Relaxed surfaces of Sn2CrP2O12 (P-1)

Miller indices refer to the conventional cell with roughly a = 9.1 Å, b = 9.1 Å, c = 9.0 Å, alpha = 56.0°, beta = 56.0°, gamma = 56.0°. A slab's termination, or an adsorbate's site, needn't be the most stable one. Unless it was free, the lattice is the bulk crystal's, which may come from another functional.

A (112) slab (6 Cr, 72 O, 12 P and 12 Sn atoms), relaxed in r2SCAN+rVV10 with the first 36 atoms held:
102
Lattice="8.5038 0 0 0.1045 12.1693 0 0 0 27.7967" pbc="T T F"
O 7.454 4.87 11.439
O 5.165 10.835 11.749
O 3.389 7.325 11.781
O 4.256 0.994 12.009
O 1.654 5.549 12.038
Sn 4.021 9.214 11.968
Sn 4.273 3.016 12.076
O 4.096 5.005 12.225
O 6.702 0.441 12.379
P 3.013 6.047 12.538
P 5.365 12.128 12.545
O 1.032 0.58 12.744
O 5.77 8.419 12.841
O 2.496 2.826 13.177
O 7.922 6.888 13.168
O 5.375 2.939 13.756
O 3.243 9.578 13.767
Cr 1.594 1.644 13.869
Cr 6.679 7.612 13.928
O 2.898 6.318 14.041
O 5.134 11.847 14.03
O 0.351 2.369 14.628
O 5.777 6.43 14.62
O 2.503 0.837 14.956
O 7.241 8.676 15.052
P 5.26 3.21 15.259
P 3.013 9.298 15.251
O 1.571 8.816 15.418
O 4.177 4.251 15.572
Sn 4 6.241 15.72
Sn 4.252 0.043 15.829
O 6.618 3.708 15.759
O 4.017 8.262 15.788
O 4.884 1.931 16.016
O 3.212 10.59 16.048
O 0.819 4.387 16.358
O 0.342 5.165 7.025
O 7.997 1.67 7.056
O 6.222 12.132 7.104
O 0.069 7.635 7.235
O 2.408 6.621 7.519
O 0.146 11.41 7.464
P 7.375 0.353 7.732
Sn 0.183 3.361 7.77
P 0.989 6.435 7.8
Sn 8.431 9.501 7.868
O 2.006 2.7 8.044
O 5.479 6.96 8.328
O 6.596 9.405 8.489
O 3.916 1.062 8.932
O 7.415 3.808 9.169
O 7.337 0.611 9.264
O 0.615 6.184 9.292
Cr 5.868 8.088 9.323
O 1.281 9.328 9.264
Cr 2.632 1.806 9.375
O 1.519 0.714 9.937
O 4.531 8.74 10.022
O 2.96 2.953 10.52
O 6.927 7.52 10.457
P 7.244 3.563 10.69
O 5.822 3.062 10.839
P 1.131 9.667 10.773
O 8.495 10.678 10.958
Sn 8.257 0.518 11.073
O 8.278 2.542 11.176
Sn 0.091 6.516 11.206
O 2.451 10.245 11.249
O 0.809 8.381 11.525
O 7.464 0.875 16.272
O 5.926 11.18 16.548
Sn 8.182 2.74 16.591
O 8.499 6.715 16.621
Sn 8.52 8.738 16.724
O 8.386 10.748 16.838
O 2.451 6.195 16.957
P 7.246 11.759 17.023
P 1.029 5.693 17.107
O 1.346 1.737 17.34
O 5.313 6.304 17.276
O 3.742 0.517 17.775
O 6.753 8.542 17.86
Cr 5.641 7.451 18.422
Cr 2.405 1.168 18.473
O 7.658 3.073 18.505
O 0.936 8.645 18.533
O 7.096 12.098 18.533
O 0.858 5.449 18.628
O 4.357 8.194 18.864
O 1.781 12.021 19.307
O 2.794 2.297 19.468
O 6.267 6.556 19.753
Sn 8.45 11.925 19.929
P 7.284 2.822 19.997
Sn 8.09 5.895 20.027
P 0.898 8.904 20.065
O 5.865 2.636 20.278
O 8.232 10.016 20.333
O 8.204 1.621 20.562
O 0.276 7.587 20.74
O 2.155 9.294 20.693
O 7.931 4.092 20.772

A (112) slab (10 Cr, 120 O, 20 P and 20 Sn atoms), relaxed in r2SCAN+rVV10 with the first 66 atoms held:
170
Lattice="8.5038 0 0 0.1045 12.1693 0 0 0 37.0144" pbc="T T F"
O 2.898 6.318 14.041
O 5.134 11.847 14.03
O 0.351 2.369 14.628
O 5.777 6.43 14.62
O 2.503 0.837 14.956
O 7.241 8.676 15.052
P 5.26 3.21 15.259
P 3.013 9.298 15.251
O 1.571 8.816 15.418
O 4.177 4.251 15.572
Sn 4 6.241 15.72
Sn 4.252 0.043 15.829
O 6.618 3.708 15.759
O 4.017 8.262 15.788
O 4.884 1.931 16.016
O 3.212 10.59 16.048
O 7.546 0.877 16.39
O 0.819 4.387 16.358
Sn 8.178 2.765 16.577
O 8.519 6.715 16.617
O 5.917 11.27 16.647
Sn 8.535 8.737 16.685
O 8.358 10.726 16.834
O 2.461 6.161 16.988
P 7.275 11.767 17.147
P 1.019 5.68 17.154
O 1.424 1.97 17.45
O 5.294 6.301 17.353
O 3.576 0.439 17.777
O 6.758 8.547 17.786
O 7.401 3.13 18.376
O 1.133 8.659 18.364
Cr 2.332 1.164 18.537
Cr 5.857 7.365 18.477
O 0.788 5.399 18.638
O 7.16 12.039 18.65
O 4.613 8.089 19.237
O 1.536 12.151 19.228
O 6.765 6.558 19.565
O 2.895 2.228 19.661
P 7.17 2.849 19.86
P 1.019 8.93 19.868
O 5.728 2.367 20.027
O 8.44 9.972 20.181
Sn 8.262 11.961 20.329
O 8.174 1.813 20.397
Sn 8.515 5.763 20.437
O 2.377 9.428 20.368
O 0.643 7.652 20.625
O 7.37 4.142 20.657
O 3.305 6.597 20.999
O 5.082 10.107 20.967
O 4.173 0.266 21.226
Sn 3.937 8.486 21.186
Sn 4.189 2.288 21.294
O 1.571 4.821 21.255
O 4.012 4.277 21.443
O 6.723 11.882 21.597
P 2.929 5.319 21.756
P 5.281 11.4 21.763
O 1.053 12.021 21.962
O 5.686 7.691 22.058
O 2.412 2.098 22.395
O 7.838 6.16 22.386
O 5.291 2.21 22.973
O 3.16 8.85 22.985
O 6.125 0.065 7.015
O 8.043 1.737 7.048
O 0.289 5.25 6.979
O 8.55 7.722 7.205
O 0.136 11.471 7.419
O 2.372 6.683 7.495
P 7.374 0.423 7.678
Sn 0.131 3.464 7.764
P 0.95 6.507 7.761
Sn 8.42 9.576 7.861
O 1.971 2.896 8.114
O 5.495 7.027 8.32
O 6.579 9.489 8.478
O 3.9 1.232 8.91
O 7.265 3.857 9.09
O 7.292 0.641 9.216
O 0.556 6.236 9.246
Cr 5.858 8.167 9.311
O 1.277 9.397 9.254
Cr 2.594 1.917 9.383
O 1.495 0.764 9.846
O 4.507 8.786 10.015
O 6.919 7.628 10.455
O 2.878 2.964 10.627
P 7.168 3.639 10.626
P 1.139 9.732 10.767
O 5.764 3.122 10.858
Sn 8.25 0.597 11
O 8.515 10.754 10.956
O 8.24 2.63 11.066
Sn 0.071 6.591 11.166
O 2.467 10.288 11.25
O 7.402 4.962 11.339
O 0.801 8.446 11.514
O 5.199 10.865 11.741
O 3.388 7.374 11.817
O 1.636 5.624 11.972
Sn 4.039 9.255 11.974
O 4.245 1.02 12.056
Sn 4.24 3.048 12.139
O 4.072 5.041 12.213
O 6.71 0.495 12.312
P 2.995 6.086 12.53
P 5.38 12.158 12.545
O 1.065 0.711 12.643
O 5.76 8.446 12.87
O 7.903 6.896 13.141
O 2.519 2.909 13.308
O 5.402 2.952 13.758
O 3.245 9.588 13.772
Cr 1.606 1.673 13.871
Cr 6.674 7.617 13.929
Cr 1.515 0.912 23.086
Cr 6.583 6.856 23.143
O 5.049 11.11 23.242
O 2.787 5.576 23.256
O 5.67 5.619 23.707
O 0.286 1.632 23.874
O 2.43 0.083 24.145
O 7.124 7.818 24.371
P 5.194 2.442 24.484
P 2.913 8.54 24.47
O 1.479 8.033 24.703
O 4.117 3.488 24.801
Sn 3.949 5.481 24.875
O 6.553 2.904 25.043
O 3.944 7.509 24.959
Sn 4.254 11.443 25.04
O 4.801 1.155 25.198
O 3.095 9.833 25.273
O 7.388 0.083 25.501
O 0.787 3.566 25.675
Sn 8.118 1.937 25.848
O 5.827 10.41 25.765
O 8.453 5.899 25.949
Sn 8.443 7.931 26.014
O 8.283 9.943 26.059
O 2.426 5.406 26.156
P 7.154 10.966 26.247
P 1.021 4.889 26.388
O 5.311 5.564 26.387
O 1.27 0.901 26.56
O 3.786 11.912 27
O 6.694 7.765 27.169
Cr 5.595 6.611 27.631
Cr 2.331 0.361 27.703
O 7.633 2.292 27.768
O 0.897 7.888 27.798
O 7.017 11.301 27.76
O 0.924 4.672 27.925
O 4.289 7.296 28.104
O 1.715 11.209 28.537
O 2.694 1.501 28.695
O 6.218 5.632 28.9
Sn 8.378 11.122 29.153
P 7.239 2.022 29.254
Sn 8.058 5.065 29.25
P 0.815 8.105 29.336
O 5.817 1.846 29.52
O 8.158 9.227 29.596
O 8.143 0.807 29.81
O 7.9 3.278 30.036
O 0.146 6.792 29.967
O 2.064 8.464 29.999
